Relaxed structures: I41/amd WB(001) on 6H SiC(10-10)

5 cells of WB(001) on 1 of SiC(10-10), with [010] along [1-210]; the film is strained by −1.6% and −3.4% in the plane and +2.3% along its normal. The learned potential PET-MAD placed the film on the substrate, for up to three pairs of terminations. DFT then relaxed up to 6 Å on each side of the interface, with the rest of the substrate held and the rest of the film rigid, and the same atoms of each slab alone.

The interface (30 B, 42 C, 42 Si and 30 W atoms), relaxed in r2SCAN+rVV10:
144
Lattice="3.0743 0 0 0 15.0858 0 0 0 44.8" pbc="T T F"
Si 1.538 5.045 7.062
C 1.537 11.921 7.085
C 1.533 6.829 7.202
Si 1.532 10.199 7.331
Si 3.07 7.479 7.884
C 3.07 9.378 7.918
C 0.001 1.846 8.097
Si 3.073 0.132 8.223
Si 1.537 2.516 8.796
Si 1.536 12.536 8.794
C 1.537 14.413 8.824
C 1.538 4.379 8.865
Si 0.001 5.031 9.73
C 3.073 6.912 9.742
C 3.074 11.944 9.735
Si 3.073 10.065 9.757
C 1.537 1.903 10.644
Si 1.535 7.527 10.612
C 1.536 9.428 10.615
Si 1.537 0.032 10.654
Si 3.074 2.523 11.507
C 0.001 4.409 11.514
Si 3.074 12.567 11.505
C 3.074 14.45 11.504
Si 1.537 5.031 12.397
C 1.537 6.916 12.397
Si 1.537 10.062 12.397
C 1.537 11.948 12.397
Si 0 0.004 13.285
C 0 1.895 13.285
Si 0 7.547 13.285
C 0 9.438 13.285
Si 1.537 2.519 14.172
C 1.537 4.405 14.172
Si 1.537 12.574 14.172
C 1.537 14.459 14.172
Si 0 5.031 15.06
C 0 6.916 15.06
Si 0 10.062 15.06
C 0 11.948 15.06
Si 1.537 0.004 15.947
C 1.537 1.895 15.947
Si 1.537 7.547 15.947
C 1.537 9.438 15.947
Si 0 2.519 16.834
C 0 4.405 16.834
Si 0 12.574 16.834
C 0 14.459 16.834
Si 1.537 5.031 17.722
C 1.537 6.916 17.722
Si 1.537 10.062 17.722
C 1.537 11.948 17.722
Si 0 0.004 18.609
C 0 1.895 18.609
Si 0 7.547 18.609
C 0 9.438 18.609
Si 1.537 2.519 19.497
C 1.537 4.405 19.497
Si 1.537 12.574 19.497
C 1.537 14.459 19.497
Si 0 5.057 20.392
C 0 6.931 20.418
Si 0 10.04 20.431
C 0 11.933 20.392
Si 1.537 0 21.233
C 1.536 1.898 21.236
Si 1.538 7.56 21.35
C 1.537 9.448 21.361
Si 3.074 2.556 22.069
C 0 14.437 22.091
C 0 4.43 22.186
Si 0 12.545 22.161
Si 1.537 5.068 23.094
C 1.537 11.924 23.075
C 1.537 6.926 23.151
Si 1.537 10.023 23.212
Si 3.074 0.044 23.797
C 0 1.888 23.777
Si 0 7.517 24.143
C 0 9.428 24.106
Si 1.537 2.486 24.623
C 1.536 14.563 24.653
Si 1.537 12.675 24.771
C 1.537 4.288 24.851
B 1.538 5.355 25.932
B 1.537 14.264 26.233
B 1.538 11.196 26.337
B 1.538 8.187 26.358
W 0 9.671 26.352
B 1.538 2.151 26.551
W 0.001 3.785 26.565
W 0 6.751 26.703
W 0.001 12.665 26.844
W 0.001 0.646 26.973
W 1.538 5.149 28.561
W 1.538 8.234 28.637
W 1.538 2.187 28.735
W 1.538 11.166 28.656
W 1.538 14.212 28.684
B 0.001 6.697 29.273
B 0.001 0.664 29.407
B 0.001 3.696 29.39
B 0.001 9.691 29.383
B 0.001 12.67 29.38
B 0.001 5.195 30.343
B 0.001 8.183 30.384
B 0.001 11.184 30.419
B 0.001 14.208 30.414
B 0.001 2.178 30.465
W 1.539 6.674 31.111
W 1.539 12.711 31.15
W 1.539 0.629 31.16
W 1.539 3.71 31.152
W 1.539 9.68 31.162
W 0.001 2.155 32.957
W 0.001 5.173 32.957
W 0.001 8.19 32.957
W 0.001 11.207 32.957
W 0.001 14.224 32.957
B 1.539 0.647 33.674
B 1.539 3.664 33.674
B 1.539 6.682 33.674
B 1.539 9.699 33.674
B 1.539 12.716 33.674
B 0.001 0.647 34.755
B 0.001 3.664 34.755
B 0.001 6.681 34.755
B 0.001 9.698 34.755
B 0.001 12.715 34.755
W 1.538 2.154 35.423
W 1.538 5.171 35.423
W 1.538 8.188 35.423
W 1.538 11.206 35.423
W 1.538 14.223 35.423
W 0.002 0.645 37.281
W 0.002 3.663 37.281
W 0.002 6.68 37.281
W 0.002 9.697 37.281
W 0.002 12.714 37.281
B 1.539 2.155 37.783
B 1.539 5.172 37.783
B 1.539 8.189 37.783
B 1.539 11.206 37.783
B 1.539 14.223 37.783

The slab of 6H SiC(10-10) alone (42 C and 42 Si atoms), relaxed in r2SCAN+rVV10:
84
Lattice="3.0743 0 0 0 15.0858 0 0 0 32" pbc="T T F"
Si 1.538 5.045 7.118
C 1.537 11.921 7.141
C 1.533 6.829 7.258
Si 1.532 10.199 7.387
Si 3.07 7.479 7.94
C 3.07 9.378 7.973
C 0.001 1.846 8.152
Si 3.073 0.132 8.278
Si 1.536 12.536 8.85
Si 1.537 2.516 8.852
C 1.538 4.379 8.921
C 1.537 14.413 8.88
Si 0.001 5.031 9.786
C 3.073 6.912 9.797
Si 3.073 10.065 9.813
C 3.074 11.944 9.79
Si 1.537 0.032 10.71
C 1.537 1.903 10.7
Si 1.535 7.527 10.667
C 1.536 9.428 10.671
Si 3.074 2.523 11.563
C 0.001 4.409 11.569
Si 3.074 12.567 11.561
C 3.074 14.45 11.56
Si 1.537 5.031 12.453
C 1.537 6.916 12.453
Si 1.537 10.062 12.453
C 1.537 11.948 12.453
Si 0 0.004 13.34
C 0 1.895 13.34
Si 0 7.547 13.34
C 0 9.438 13.34
Si 1.537 2.519 14.228
C 1.537 4.405 14.228
Si 1.537 12.574 14.228
C 1.537 14.459 14.228
Si 0 5.031 15.115
C 0 6.916 15.115
Si 0 10.062 15.115
C 0 11.948 15.115
Si 1.537 0.004 16.003
C 1.537 1.895 16.003
Si 1.537 7.547 16.003
C 1.537 9.438 16.003
Si 0 2.519 16.89
C 0 4.405 16.89
Si 0 12.574 16.89
C 0 14.459 16.89
Si 1.537 5.031 17.777
C 1.537 6.916 17.777
Si 1.537 10.062 17.777
C 1.537 11.948 17.777
Si 0 0.004 18.665
C 0 1.895 18.665
Si 0 7.547 18.665
C 0 9.438 18.665
Si 1.537 2.519 19.552
C 1.537 4.405 19.552
Si 1.537 12.574 19.552
C 1.537 14.459 19.552
Si 0 5.03 20.445
C 0 6.913 20.447
Si 3.074 10.065 20.444
C 0 11.951 20.437
C 1.537 1.882 21.339
Si 1.537 7.574 21.314
C 1.537 9.448 21.313
Si 1.537 15.067 21.339
Si 0 2.526 22.195
C 0 4.399 22.217
Si 0 12.563 22.229
C 0 14.448 22.215
C 1.536 6.867 23.127
C 1.537 11.905 23.086
Si 1.537 4.999 23.157
Si 1.537 10.032 23.161
Si 3.074 7.649 23.773
C 3.074 9.372 23.877
C 0 1.831 24.037
Si 3.074 15.021 24.061
Si 1.537 2.644 24.615
C 1.537 14.362 24.739
C 1.537 4.375 24.873
Si 1.536 12.577 24.869

The strained slab of I41/amd WB(001) alone (30 B and 30 W atoms), relaxed in r2SCAN+rVV10:
60
Lattice="3.0743 0 0 0 15.0858 0 0 0 25.6" pbc="T T F"
B 1.447 2.102 7.078
B 1.447 5.119 7.078
B 1.447 8.136 7.078
B 1.447 11.153 7.078
B 1.447 14.171 7.078
W 2.985 0.593 7.556
W 2.985 3.611 7.556
W 2.985 6.628 7.556
W 2.985 9.645 7.556
W 2.985 12.662 7.556
W 1.447 2.102 9.403
W 1.447 5.119 9.403
W 1.447 8.136 9.403
W 1.447 11.153 9.403
W 1.447 14.171 9.403
B 2.985 0.593 10.104
B 2.985 3.611 10.104
B 2.985 6.628 10.104
B 2.985 9.645 10.104
B 2.985 12.662 10.104
B 2.985 2.102 11.159
B 2.985 5.119 11.159
B 2.985 8.136 11.159
B 2.985 11.153 11.159
B 2.985 14.171 11.159
W 1.448 0.593 11.885
W 1.448 3.61 11.885
W 1.448 6.628 11.885
W 1.448 9.645 11.885
W 1.448 12.662 11.885
W 2.984 2.102 13.705
W 2.984 5.119 13.705
W 2.984 8.136 13.705
W 2.984 11.153 13.705
W 2.984 14.171 13.705
B 1.448 0.594 14.422
B 1.448 3.611 14.422
B 1.448 6.628 14.422
B 1.448 9.645 14.422
B 1.448 12.662 14.422
B 2.984 0.593 15.504
B 2.984 3.61 15.504
B 2.984 6.628 15.504
B 2.984 9.645 15.504
B 2.984 12.662 15.504
W 1.447 2.101 16.171
W 1.447 5.118 16.171
W 1.447 8.135 16.171
W 1.447 11.152 16.171
W 1.447 14.169 16.171
W 2.985 0.592 18.03
W 2.985 3.609 18.03
W 2.985 6.626 18.03
W 2.985 9.643 18.03
W 2.985 12.661 18.03
B 1.448 2.101 18.531
B 1.448 5.119 18.531
B 1.448 8.136 18.531
B 1.448 11.153 18.531
B 1.448 14.17 18.531

The interface (30 B, 42 C, 42 Si and 30 W atoms), relaxed in r2SCAN+rVV10:
144
Lattice="3.0743 0 0 0 15.0858 0 0 0 44.8" pbc="T T F"
C 1.539 1.813 6.92
Si 1.536 0.103 6.991
Si 0 2.552 7.562
C 0.001 14.342 7.574
Si 3.072 12.49 7.671
C 3.072 4.348 7.796
Si 1.535 5.103 8.409
C 1.536 11.892 8.542
C 1.534 6.904 8.664
Si 1.535 10.034 8.683
C 0.001 1.878 9.444
Si 3.071 7.5 9.381
Si 0.001 0.03 9.455
C 3.072 9.418 9.455
Si 1.538 2.534 10.3
C 1.538 4.403 10.325
Si 1.536 12.566 10.341
C 1.538 14.433 10.296
Si 0 5.029 11.184
C 3.074 6.921 11.229
Si 3.073 10.047 11.248
C 3.074 11.932 11.202
Si 1.537 0.019 12.099
C 1.537 1.891 12.096
Si 1.536 7.52 12.089
C 1.536 9.431 12.098
Si 0 2.519 12.982
C 0 4.405 12.982
Si 0 12.574 12.982
C 0 14.459 12.982
Si 1.537 5.031 13.869
C 1.537 6.916 13.869
Si 1.537 10.062 13.869
C 1.537 11.948 13.869
Si 0 0.004 14.756
C 0 1.895 14.756
Si 0 7.547 14.756
C 0 9.438 14.756
Si 1.537 2.519 15.644
C 1.537 4.405 15.644
Si 1.537 12.574 15.644
C 1.537 14.459 15.644
Si 0 5.031 16.531
C 0 6.916 16.531
Si 0 10.062 16.531
C 0 11.948 16.531
Si 1.537 0.004 17.419
C 1.537 1.895 17.419
Si 1.537 7.547 17.419
C 1.537 9.438 17.419
Si 0 2.519 18.306
C 0 4.405 18.306
Si 0 12.574 18.306
C 0 14.459 18.306
Si 1.537 5.031 19.194
C 1.537 6.916 19.194
Si 1.537 10.062 19.194
C 1.537 11.948 19.194
Si 0.002 7.551 20.003
C 0.002 9.436 20.038
C 3.049 1.881 20.124
Si 3.048 15.081 20.154
C 1.544 4.367 20.958
Si 1.534 12.594 20.998
Si 1.508 2.47 21.061
C 1.503 14.463 21.081
C 0.011 6.889 21.705
Si 0.012 4.995 21.809
Si 0.015 10.081 21.783
C 0.004 11.946 21.883
Si 1.549 7.538 22.496
C 1.556 9.42 22.611
C 1.466 1.853 22.904
Si 1.446 15.049 22.988
C 0.034 4.37 23.574
Si 3.051 12.56 23.692
Si 2.999 2.499 23.841
C 2.962 14.387 23.879
C 1.573 6.843 24.166
Si 1.591 4.997 24.425
Si 1.591 9.99 24.372
C 1.551 11.847 24.574
Si 0.045 7.368 24.997
C 0.055 9.261 25.172
B 1.057 12.807 25.9
B 1.136 0.896 26.218
B 1.095 3.971 26.32
W 2.703 14.467 26.327
B 0.835 9.941 26.529
W 2.682 2.396 26.563
B 1.002 6.974 26.802
W 2.562 5.43 26.988
W 2.383 11.502 26.954
W 2.511 8.48 27.218
W 1.003 0.865 28.645
W 0.996 3.854 28.744
W 0.974 13.044 28.692
W 0.945 10.011 28.885
W 0.974 6.922 28.98
B 2.532 2.352 29.415
B 2.514 14.515 29.438
B 2.523 5.356 29.516
B 2.501 11.554 29.484
B 2.499 8.462 29.636
B 2.525 0.899 30.445
B 2.524 3.867 30.504
B 2.507 13.024 30.483
B 2.499 9.999 30.608
B 2.512 6.914 30.68
W 0.974 14.5 31.246
W 0.982 2.382 31.25
W 0.979 5.359 31.317
W 0.97 11.521 31.286
W 0.969 8.48 31.352
W 2.513 0.905 33.107
W 2.513 3.922 33.107
W 2.513 6.94 33.107
W 2.513 9.957 33.107
W 2.513 12.974 33.107
B 0.976 2.414 33.823
B 0.976 5.431 33.823
B 0.976 8.449 33.823
B 0.976 11.466 33.823
B 0.976 14.483 33.823
B 2.512 2.414 34.905
B 2.512 5.431 34.905
B 2.512 8.448 34.905
B 2.512 11.465 34.905
B 2.512 14.482 34.905
W 0.975 0.904 35.572
W 0.975 3.921 35.572
W 0.975 6.938 35.572
W 0.975 9.956 35.572
W 0.975 12.973 35.572
W 2.513 2.413 37.431
W 2.513 5.43 37.431
W 2.513 8.447 37.431
W 2.513 11.464 37.431
W 2.513 14.481 37.431
B 0.976 0.905 37.932
B 0.976 3.922 37.932
B 0.976 6.939 37.932
B 0.976 9.956 37.932
B 0.976 12.973 37.932

The slab of 6H SiC(10-10) alone (42 C and 42 Si atoms), relaxed in r2SCAN+rVV10:
84
Lattice="3.0743 0 0 0 15.0858 0 0 0 32" pbc="T T F"
C 1.539 1.813 6.83
Si 1.536 0.103 6.901
Si 0 2.552 7.472
C 0.001 14.342 7.484
Si 3.072 12.49 7.581
C 3.072 4.348 7.706
Si 1.535 5.103 8.319
C 1.536 11.892 8.452
C 1.534 6.904 8.573
Si 1.535 10.034 8.593
Si 3.071 7.5 9.291
Si 0.001 0.03 9.365
C 0.001 1.878 9.354
C 3.072 9.418 9.364
Si 1.538 2.534 10.21
C 1.538 4.403 10.235
C 1.538 14.433 10.206
Si 1.536 12.566 10.251
Si 0 5.029 11.094
C 3.074 6.921 11.139
C 3.074 11.932 11.112
Si 3.073 10.047 11.158
Si 1.537 0.019 12.009
C 1.537 1.891 12.006
Si 1.536 7.52 11.999
C 1.536 9.431 12.008
Si 0 2.519 12.891
C 0 4.405 12.891
Si 0 12.574 12.891
C 0 14.459 12.891
Si 1.537 5.031 13.779
C 1.537 6.916 13.779
Si 1.537 10.062 13.779
C 1.537 11.948 13.779
Si 0 0.004 14.666
C 0 1.895 14.666
Si 0 7.547 14.666
C 0 9.438 14.666
Si 1.537 2.519 15.554
C 1.537 4.405 15.554
Si 1.537 12.574 15.554
C 1.537 14.459 15.554
Si 0 5.031 16.441
C 0 6.916 16.441
Si 0 10.062 16.441
C 0 11.948 16.441
Si 1.537 0.004 17.329
C 1.537 1.895 17.329
Si 1.537 7.547 17.329
C 1.537 9.438 17.329
Si 0 2.519 18.216
C 0 4.405 18.216
Si 0 12.574 18.216
C 0 14.459 18.216
Si 1.537 5.031 19.104
C 1.537 6.916 19.104
Si 1.537 10.062 19.104
C 1.537 11.948 19.104
C 0 1.883 19.973
Si 0 7.555 19.999
C 0 9.435 19.997
Si 0 15.065 19.993
Si 1.537 2.505 20.825
C 1.537 4.386 20.892
Si 1.537 12.575 20.908
C 1.537 14.461 20.858
Si 0 5.012 21.768
C 0 6.888 21.818
Si 0 10.095 21.789
C 3.074 11.973 21.79
C 1.537 1.854 22.583
C 1.537 9.445 22.648
Si 1.537 7.589 22.659
Si 1.537 15.057 22.677
Si 0 2.348 23.431
C 0 14.517 23.47
C 0 4.258 23.619
Si 3.074 12.658 23.696
Si 1.537 4.979 24.304
C 1.537 11.925 24.337
C 1.537 6.812 24.526
Si 1.537 10.117 24.516
Si 0 7.647 25.135
C 0 9.359 25.168

The interface (30 B, 42 C, 42 Si and 30 W atoms), relaxed in r2SCAN+rVV10:
144
Lattice="3.0743 0 0 0 15.0858 0 0 0 44.8" pbc="T T F"
Si 3.066 12.787 6.609
C 1.531 11.799 7.184
Si 1.53 9.98 7.43
C 1.536 5.955 7.931
C 3.067 9.108 7.902
Si 0.001 0.016 8.137
C 3.073 1.814 8.136
Si 3.071 7.008 8.159
Si 1.535 2.582 8.741
C 1.535 4.7 8.852
Si 1.537 12.525 9.023
C 1.538 14.396 8.964
Si 3.073 5.052 9.938
Si 3.074 9.995 9.899
C 0 11.881 9.864
C 0.001 6.914 10.016
Si 1.538 0.061 10.736
C 1.538 1.963 10.691
Si 1.537 7.526 10.812
C 1.537 9.413 10.752
Si 0 2.513 11.618
C 0.001 14.475 11.627
C 0 4.388 11.672
Si 0 12.585 11.664
Si 1.537 5.031 12.547
C 1.537 6.916 12.547
Si 1.537 10.062 12.547
C 1.537 11.948 12.547
Si 0 0.004 13.434
C 0 1.895 13.434
Si 0 7.547 13.434
C 0 9.438 13.434
Si 1.537 2.519 14.322
C 1.537 4.405 14.322
Si 1.537 12.574 14.322
C 1.537 14.459 14.322
Si 0 5.031 15.209
C 0 6.916 15.209
Si 0 10.062 15.209
C 0 11.948 15.209
Si 1.537 0.004 16.097
C 1.537 1.895 16.097
Si 1.537 7.547 16.097
C 1.537 9.438 16.097
Si 0 2.519 16.984
C 0 4.405 16.984
Si 0 12.574 16.984
C 0 14.459 16.984
Si 1.537 5.031 17.872
C 1.537 6.916 17.872
Si 1.537 10.062 17.872
C 1.537 11.948 17.872
Si 0 0.004 18.759
C 0 1.895 18.759
Si 0 7.547 18.759
C 0 9.438 18.759
Si 1.537 2.519 19.646
C 1.537 4.405 19.646
Si 1.537 12.574 19.646
C 1.537 14.459 19.646
Si 0 5.055 20.457
C 0 11.955 20.541
C 0 6.941 20.559
Si 0 10.078 20.615
C 1.537 1.862 21.4
Si 1.537 15.051 21.433
Si 1.537 7.595 21.475
C 1.537 9.466 21.551
C 0 4.386 22.146
Si 0 2.489 22.262
C 0 14.409 22.319
Si 0 12.522 22.397
Si 1.537 5.032 22.947
C 1.537 11.88 23.181
C 1.538 6.892 23.256
Si 1.537 10.054 23.498
C 0 1.8 24.026
Si 0 14.986 24.099
Si 0 7.475 24.223
C 0 9.354 24.387
C 1.537 4.295 24.558
Si 1.537 2.477 24.858
C 1.537 14.427 25.021
Si 0 4.846 25.41
B 1.537 14.055 26.489
B 1.537 8.045 26.729
W 0 9.562 26.679
B 1.537 11.108 26.677
B 1.537 2.021 26.87
B 1.537 5.03 27.052
W 0 6.586 27.184
W 3.074 12.534 27.261
W 3.074 0.496 27.361
W 0 3.524 27.492
W 1.537 8.111 29.091
W 1.537 11.037 29.055
W 1.537 14.061 29.068
W 1.537 1.985 29.208
W 1.537 5.087 29.256
B 0 6.62 29.844
B 0 9.573 29.831
B 0 12.531 29.775
B 0 0.481 29.862
B 0 3.541 29.92
B 0 11.064 30.837
B 0 14.058 30.838
B 0 2.005 30.941
B 0 8.086 30.857
B 0 5.062 30.965
W 1.537 0.466 31.624
W 1.537 9.58 31.62
W 1.537 12.574 31.582
W 1.537 3.521 31.665
W 1.537 6.595 31.653
W 3.074 2.022 33.443
W 3.074 5.039 33.443
W 3.074 8.056 33.443
W 3.074 11.073 33.443
W 3.074 14.09 33.443
B 1.537 0.514 34.159
B 1.537 3.531 34.159
B 1.537 6.548 34.159
B 1.537 9.565 34.159
B 1.537 12.582 34.159
B 3.073 0.513 35.241
B 3.073 3.53 35.241
B 3.073 6.547 35.241
B 3.073 9.564 35.241
B 3.073 12.582 35.241
W 1.537 2.02 35.908
W 1.537 5.038 35.908
W 1.537 8.055 35.908
W 1.537 11.072 35.908
W 1.537 14.089 35.908
W 0 0.512 37.767
W 0 3.529 37.767
W 0 6.546 37.767
W 0 9.563 37.767
W 0 12.58 37.767
B 1.537 2.021 38.268
B 1.537 5.038 38.268
B 1.537 8.055 38.268
B 1.537 11.073 38.268
B 1.537 14.09 38.268

The slab of 6H SiC(10-10) alone (42 C and 42 Si atoms), relaxed in r2SCAN+rVV10:
84
Lattice="3.0743 0 0 0 15.0858 0 0 0 33.6" pbc="T T F"
Si 3.066 12.787 7.289
C 1.531 11.799 7.865
Si 1.53 9.98 8.111
C 1.536 5.955 8.611
C 3.067 9.108 8.583
Si 0.001 0.016 8.818
C 3.073 1.814 8.817
Si 3.071 7.008 8.84
Si 1.535 2.582 9.421
C 1.535 4.7 9.533
C 1.538 14.396 9.645
Si 1.537 12.525 9.704
C 0 11.881 10.544
Si 3.073 5.052 10.619
Si 3.074 9.995 10.58
C 0.001 6.914 10.696
Si 1.538 0.061 11.417
C 1.538 1.963 11.372
C 1.537 9.413 11.433
Si 1.537 7.526 11.493
Si 0 2.513 12.299
Si 0 12.585 12.345
C 0.001 14.475 12.307
C 0 4.388 12.353
Si 1.537 5.031 13.227
C 1.537 6.916 13.227
Si 1.537 10.062 13.227
C 1.537 11.948 13.227
Si 0 0.004 14.115
C 0 1.895 14.115
Si 0 7.547 14.115
C 0 9.438 14.115
Si 1.537 2.519 15.002
C 1.537 4.405 15.002
Si 1.537 12.574 15.002
C 1.537 14.459 15.002
Si 0 5.031 15.89
C 0 6.916 15.89
Si 0 10.062 15.89
C 0 11.948 15.89
Si 1.537 0.004 16.777
C 1.537 1.895 16.777
Si 1.537 7.547 16.777
C 1.537 9.438 16.777
Si 0 2.519 17.665
C 0 4.405 17.665
Si 0 12.574 17.665
C 0 14.459 17.665
Si 1.537 5.031 18.552
C 1.537 6.916 18.552
Si 1.537 10.062 18.552
C 1.537 11.948 18.552
Si 0 0.004 19.44
C 0 1.895 19.44
Si 0 7.547 19.44
C 0 9.438 19.44
Si 1.537 2.519 20.327
C 1.537 4.405 20.327
Si 1.537 12.574 20.327
C 1.537 14.459 20.327
Si 0 5.037 21.226
C 0 6.937 21.249
C 0 11.938 21.198
Si 3.073 10.069 21.254
C 1.537 1.88 22.115
Si 1.537 7.612 22.149
Si 1.537 15.081 22.064
C 1.536 9.516 22.183
Si 0.001 12.604 22.939
C 0 14.466 22.851
Si 0 2.453 23.001
C 0 4.351 23.023
Si 1.537 4.995 23.887
C 1.537 6.878 23.915
C 1.538 12.275 23.994
Si 1.537 10.161 24.123
Si 0 7.591 24.735
C 0 9.387 24.742
Si 0.001 14.6 24.718
C 0.001 1.571 24.921
C 1.538 13.553 24.973
Si 1.538 2.442 25.444
C 1.539 4.289 25.699
Si 0.002 5.265 26.337
